Relaxed structures: F-43m InAs(110) on P63/mmc BN(0001)

2 cells of InAs(110) on 10 of BN(0001), with [1-10] along [1-100]; the film is strained by +2.8% and +0.7% in the plane and −1.4% along its normal. The learned potential PET-MAD placed the film on the substrate, for up to three pairs of terminations. DFT then relaxed up to 6 Å on each side of the interface, with the rest of the substrate held and the rest of the film rigid, and the same atoms of each slab alone.

The strained slab of F-43m InAs(110) alone (22 As and 22 In atoms), relaxed in r2SCAN+rVV10:
44
Lattice="0 4.3341 0 -12.5114 0 0 0 0 35.84" pbc="T T F"
As -12.438 2.257 7.096
As -6.179 2.258 7.095
In -7.467 0.09 7.824
In -1.212 0.09 7.824
In -11.036 2.257 9.354
In -4.78 2.258 9.355
As -9.501 0.089 9.459
As -3.246 0.091 9.459
As -6.329 2.253 11.536
As -0.073 2.254 11.536
In -7.884 0.086 11.589
In -1.628 0.087 11.589
As -9.488 0.081 13.675
As -3.232 0.081 13.675
In -11.031 2.248 13.675
In -4.775 2.248 13.675
In -7.903 0.081 15.797
In -1.647 0.081 15.797
As -6.36 2.248 15.797
As -0.104 2.248 15.797
As -9.488 0.081 17.919
As -3.232 0.081 17.919
In -11.031 2.248 17.919
In -4.775 2.248 17.919
In -7.903 0.081 20.041
In -1.647 0.081 20.041
As -6.36 2.248 20.041
As -0.104 2.248 20.041
As -9.488 0.081 22.164
As -3.232 0.081 22.164
In -11.031 2.248 22.164
In -4.775 2.248 22.164
In -7.884 0.087 24.251
In -1.629 0.087 24.251
As -6.329 2.253 24.306
As -0.073 2.253 24.306
As -9.502 0.09 26.38
As -3.246 0.09 26.38
In -11.037 2.257 26.488
In -4.781 2.257 26.488
In -7.469 0.09 28.017
In -1.213 0.09 28.017
As -12.439 2.257 28.745
As -6.183 2.257 28.745
